Relaxed surfaces of SiO2 (Cc)

Miller indices refer to the conventional cell with roughly a = 5.1 Å, b = 8.6 Å, c = 8.3 Å, beta = 91.9°. A slab's termination, or an adsorbate's site, needn't be the most stable one. Unless it was free, the lattice is the bulk crystal's, which may come from another functional.

A (112) slab (32 O and 16 Si atoms), relaxed in PBEsol with the first 19 atoms held:
48
Lattice="5.0327 0 0 -0.1955 12.2518 0 0 0 25.156" pbc="T T F"
O 1.299 10.785 10.372
O 3.155 4.335 10.673
Si 2.602 11.685 10.712
Si 0.09 9.883 10.958
O 3.818 10.786 11.29
O 0.637 4.106 11.354
O 2.425 0.559 11.802
Si 2.142 4.247 11.934
O 0.611 9.189 12.325
O 2.255 5.58 12.831
O 2.459 2.964 12.869
Si 2.195 1.392 13.161
O 3.854 7.579 13.357
O 0.677 1.13 13.658
Si 0.124 8.48 13.697
Si 2.644 6.678 13.944
O 3.191 0.901 14.339
O 1.34 7.58 14.275
O 4.784 9.606 14.787
O 2.454 8.172 5.903
Si 2.016 7.671 7.263
O 1.519 1.919 7.377
O 0.514 7.381 7.773
O 3.988 2.103 8.202
Si 0.459 2.59 8.479
O 2.988 7.313 8.516
Si 2.57 1.468 8.614
O 0.169 4.175 8.782
Si 4.526 7.469 9.032
O 3.094 0.056 9.231
O 1.451 2.054 9.714
O 4.702 8.875 9.781
O 4.81 6.336 10.148
Si 4.684 4.726 10.24
Si 4.691 1.151 14.977
O 3.167 5.985 15.278
O 4.78 2.534 15.793
O 4.748 11.979 15.924
Si 4.722 10.393 16.176
O 1.059 4.845 16.503
Si 2.52 5.461 16.68
O 3.394 9.749 16.936
Si 0.026 3.605 17.135
Si 2.18 8.735 17.068
O 0.872 9.643 17.091
O 3.654 4.563 17.341
O 2.281 7.187 17.325
O 0.563 2.882 18.373

A (010) slab (24 O and 12 Si atoms), relaxed in PBEsol:
36
Lattice="5.0706 0 0 -0.2373 8.3503 0 0 0 25.885" pbc="T T F"
O 4.593 3.418 7.043
O 4.713 6.153 7.639
O 1.508 0.022 7.877
Si -0.124 7.634 8.015
Si 4.902 4.464 8.12
O 4.031 0.221 8.53
O 1.34 4.617 8.785
Si 2.523 0.634 9.03
O 2.401 2.196 9.224
O 3.903 4.459 9.465
Si 2.44 3.791 9.611
O 1.905 8.126 10.347
O 2.066 3.828 11.209
Si 2.235 7.881 11.932
O 3.978 0.066 12.191
O 2.085 6.304 12.216
Si 2.334 4.732 12.514
O 1.435 0.38 12.828
O 3.852 4.555 13.057
Si 4.988 0.557 13.371
O 4.739 2.129 13.669
O 1.324 4.241 13.694
Si 4.889 3.706 13.953
O 4.482 8.003 14.676
O 4.559 3.951 15.538
Si -0.214 7.967 16.274
O 1.486 0.284 16.42
O 4.818 6.371 16.661
Si -0.131 4.81 16.855
O 3.994 0.441 17.1
O 1.377 4.396 17.355
Si 2.485 0.289 17.765
Si 2.53 3.459 17.87
O 3.924 4.197 18.008
O 2.297 1.978 18.246
O 1.939 7.593 18.842

A (001) slab (32 O and 16 Si atoms), relaxed in PBEsol with the first 22 atoms held:
48
Lattice="5.0327 0 0 -0.076 8.7604 0 0 0 30.4206" pbc="T T F"
Si 4.673 2.879 12.598
Si 2.119 7.259 12.598
O 3.155 2.348 12.783
O 0.601 6.729 12.783
O 0.637 1.717 13.125
O 3.115 6.097 13.125
O 4.937 4.228 13.455
O 2.383 8.609 13.455
Si 2.142 1.425 13.645
Si 4.621 5.805 13.645
O 2.255 1.789 15.21
O 4.733 6.169 15.21
Si 2.644 1.833 16.773
Si 0.09 6.213 16.773
O 3.854 2.893 16.958
O 1.299 7.273 16.958
O 3.165 0.394 17.3
O 0.611 4.774 17.3
O 1.34 2.268 17.631
O 3.818 6.648 17.631
Si 0.124 3.32 17.82
Si 2.602 7.7 17.82
O 2.568 2.111 7.123
Si 2.27 1.371 8.43
O 2.38 8.434 8.481
O 4.849 3.91 8.62
Si 4.593 5.408 8.96
O 3.119 5.933 9.052
O 0.77 1.464 9.172
O 0.654 6.499 9.218
Si 2.138 7.215 9.44
Si 4.696 2.522 9.585
O 3.242 1.876 9.716
O 4.973 3.256 11.047
O 2.337 7.515 11.011
O 4.843 3.164 19.406
O 2.131 7.946 19.359
O 3.525 1.168 20.623
Si 2.279 0.146 20.681
Si 4.789 2.169 20.701
O 3.48 5.523 20.713
O 1.007 1.143 20.872
O 4.643 3.269 21.913
Si 4.499 4.902 21.896
O 0.963 5.537 21.9
Si 2.465 6.158 21.889
O 2.336 7.792 21.881
O 3.48 5.533 23.068

A (110) slab (24 O and 12 Si atoms), relaxed in PBEsol with the first 12 atoms held:
36
Lattice="5.0327 0 0 -0.1195 8.3528 0 0 0 26.4058" pbc="T T F"
O 2.459 4.507 11.239
O 2.425 2.062 12.212
Si 2.798 0.496 12.254
Si 2.195 3.617 12.567
O 1.375 7.976 12.66
O 0.677 3.789 13.102
O 4.014 0.28 13.301
O 3.191 4.115 13.742
O 4.809 6.202 13.721
Si 0.166 7.765 13.715
Si 4.697 4.628 14.047
O 0.687 8.256 15.167
O -0.04 4.996 7.017
O 4.919 2.274 7.697
Si 4.69 3.976 8.116
Si 0.069 0.843 8.249
O 3.811 8.134 8.287
O 1.449 0.344 8.813
O 3.177 3.81 8.775
O 2.202 6.247 9.339
Si 2.592 7.775 9.334
O 0.624 4.034 9.483
Si 2.112 4.63 9.648
O 3.229 0.018 10.751
O 0.009 4.345 15.614
Si 0.279 0.268 16.674
O 0.254 1.925 16.754
O 3.714 7.978 16.818
Si 4.974 3.461 16.963
O 3.488 3.685 17.63
O 1.23 8.02 17.698
O 0.965 4.229 18.011
Si 2.445 4.779 18.086
Si 2.791 7.956 18.222
O 2.842 6.202 18.53
O 3.427 0.497 19.353

A (021) slab (48 O and 24 Si atoms), relaxed in PBEsol with the first 28 atoms held:
72
Lattice="9.6907 0 0 -2.4048 9.8519 0 0 0 25.2885" pbc="T T F"
O 1.074 1.34 10.716
O -0.128 6.266 10.716
O 4.958 1.662 10.906
O 3.756 6.588 10.906
Si 0.643 2.801 11.265
Si -0.559 7.726 11.265
O 8.921 2.752 12.056
O 7.719 7.678 12.056
O 1.805 3.349 12.237
O 0.602 8.275 12.237
Si 5.168 1.417 12.494
Si 3.965 6.343 12.494
O 3.929 4.768 12.868
O 2.727 9.694 12.868
O 6.581 2.028 12.967
O 5.379 6.954 12.967
O 3.962 2.163 13.276
Si 3.028 3.486 13.277
O 2.76 7.089 13.276
Si 1.825 8.412 13.277
Si 8.126 2.243 13.371
Si 6.924 7.169 13.371
O 8.814 0.86 13.858
O 7.611 5.786 13.858
O 8.213 3.326 14.572
O 7.011 8.252 14.572
O 2.406 3.649 14.763
O 1.204 8.575 14.763
O 5.906 4.725 7.218
O 4.513 9.307 7.492
O 1.647 8.443 8.222
Si 3.784 0.171 8.335
O 2.29 0.676 8.381
O 4.912 1.231 8.428
O 1.027 5.874 8.433
O 3.682 6.507 8.396
Si 2.183 6.933 8.401
Si 6.593 4.528 8.578
O 9.377 0.154 8.69
O 8.188 5.066 8.722
Si 5.401 9.388 8.755
O 6.714 3.01 9.268
Si 1.054 0.278 9.477
Si -0.129 5.207 9.479
Si 6.021 1.64 9.64
Si 4.834 6.587 9.646
O 5.659 7.951 9.56
O 5.789 5.325 9.834
O 7.092 0.484 9.954
O 0.51 3.815 10.003
O -0.706 8.737 10.015
Si 7.424 4.688 15.044
Si 6.344 9.63 15.079
O 5.903 4.596 15.49
O 4.878 9.346 15.616
O 0.215 0.423 16.152
O -1.263 5.262 16.26
Si 2.564 3.57 16.371
O 4.544 6.737 16.36
Si 1.433 8.326 16.355
Si 1.682 0.573 16.654
Si 0.228 5.401 16.652
O 0.94 6.785 16.701
O 2.399 1.964 16.787
Si 5.194 5.299 16.905
Si 4.527 8.302 16.95
O 1.116 4.147 16.971
O 3.807 4.28 16.992
O 2.835 8.621 16.979
O 0.197 9.212 17.037
O 6.165 5.219 18.093
O 5.386 8.717 18.155

A (010) slab (48 O and 24 Si atoms), relaxed in PBEsol with the first 28 atoms held:
72
Lattice="8.3537 0 0 0.2881 10.1371 0 0 0 27.64" pbc="T T F"
O 8.099 2.864 11.208
O 8.243 7.933 11.208
O 3.923 2.864 12.085
O 4.067 7.933 12.085
Si 7.906 2.563 12.786
Si 8.05 7.632 12.786
O 0.036 1.043 13.061
O 6.348 2.765 13.145
O 0.18 6.111 13.061
O 6.492 7.834 13.145
Si 4.776 2.552 13.426
Si 4.92 7.621 13.426
O 0.439 3.571 13.694
O 0.583 8.64 13.694
O 4.544 1.037 13.946
O 4.688 6.105 13.946
Si 0.528 0.018 14.214
Si 0.672 5.086 14.214
O 2.099 0.231 14.495
O 2.243 5.3 14.495
O 4.285 3.577 14.579
O 4.429 8.646 14.579
Si 3.657 0.029 14.854
Si 3.801 5.098 14.854
O 8.027 0.33 15.555
O 8.171 5.398 15.555
O 3.851 0.33 16.432
O 3.995 5.398 16.432
O 3.488 5.391 7.807
O 6.119 0.287 8.256
O 6.209 5.399 8.399
O 8.363 3.762 8.783
Si 7.692 5.182 8.787
O 8.604 8.899 8.844
Si 4.544 5.183 8.898
Si 7.492 0.122 9.176
O 0.289 1.257 9.162
O 0.333 6.322 9.18
Si 5.188 0.065 9.632
O 4.707 8.789 9.637
O 4.698 3.715 9.672
Si 0.614 2.67 9.861
Si 0.76 7.758 9.864
O 4.111 1.185 10.027
O 2.169 2.92 10.126
O 2.331 7.77 10.131
O 4.546 6.212 10.208
Si 3.749 2.703 10.471
Si 3.914 7.657 10.489
O 6.572 0.096 10.571
O 2.468 2.632 17.071
Si 7.875 0.056 17.151
Si 7.997 5.239 17.17
O 0.442 8.749 17.434
O 6.292 0.168 17.509
O 6.417 5.455 17.514
O 8.36 3.721 17.615
Si 4.721 0.156 17.777
Si 4.863 5.205 17.779
O 0.314 1.188 18.003
Si 1.083 2.601 18.01
O 0.593 6.252 17.967
Si 3.387 2.657 18.466
O 4.538 3.792 18.48
O 4.581 8.858 18.461
Si 0.438 7.719 18.743
O 4.211 1.298 18.797
O 4.257 6.298 18.856
Si 3.587 7.718 18.854
O 2.104 7.934 19.243
O 2.014 2.822 19.386
O 7.735 7.925 19.832

A (110) slab (48 O and 24 Si atoms), relaxed in PBEsol with the first 28 atoms held:
72
Lattice="8.3537 0 0 0.144 10.0645 0 0 0 27.3075" pbc="T T F"
O 0.036 1.748 11.239
O 0.108 6.78 11.239
O 4.544 2.509 11.69
O 4.616 7.541 11.69
Si 0.528 2.228 12.705
O 2.099 2.578 12.662
Si 0.6 7.26 12.705
O 2.171 7.61 12.662
Si 3.657 2.786 13.017
Si 3.729 7.818 13.017
O 8.027 3.543 13.111
O 8.099 8.575 13.111
O 3.851 4.301 13.553
O 3.923 9.333 13.553
O 0.295 1.015 13.752
O 0.367 6.047 13.752
O 6.204 0.135 14.172
O 4.141 1.782 14.193
Si 7.834 4.755 14.166
O 6.276 5.167 14.172
O 4.213 6.815 14.193
Si 7.906 9.788 14.166
Si 4.632 0.27 14.497
Si 4.704 5.302 14.497
O 8.318 4.227 15.618
O 8.39 9.26 15.618
O 4.472 4.989 16.069
O 4.544 10.021 16.069
O 4.911 5.149 7.245
O 2.339 9.867 7.992
O 2.305 4.852 8.148
Si 3.989 5.216 8.463
Si 0.893 4.518 8.676
O 8.037 0.569 8.936
O 0.434 3.048 8.983
O 8.14 5.596 8.955
O 0.428 8.117 8.953
Si 1.074 9.591 9.028
Si 3.193 0.1 9.3
O 3.774 1.6 9.316
O 3.78 6.637 9.317
O 4.565 9.161 9.566
O 6.282 2.418 9.714
O 4.237 4.163 9.73
Si 7.903 7.022 9.746
O 6.344 7.31 9.742
Si 7.807 1.946 9.752
Si 4.715 2.685 10.084
Si 4.79 7.628 10.072
O 2.061 9.864 10.347
O 6.045 7.566 16.889
Si 0.426 4.625 17.132
Si 0.472 9.782 17.098
O 2.101 9.838 17.139
O 2.067 4.636 17.194
O 7.996 1.155 17.33
Si 3.6 5.032 17.424
Si 3.657 10.034 17.421
O 8.27 6.113 17.515
Si 7.343 7.352 17.932
O 3.738 1.452 18.117
O 3.793 6.467 18.133
O 8.299 8.637 18.126
O 8.149 3.604 18.177
Si 5.015 7.535 18.201
O 4.36 3.967 18.445
O 4.284 8.96 18.452
Si 4.849 2.474 18.552
Si 7.995 2.057 18.741
O 6.261 2.074 19.037
O 6.277 7.176 19.215
O 0.513 1.549 19.891
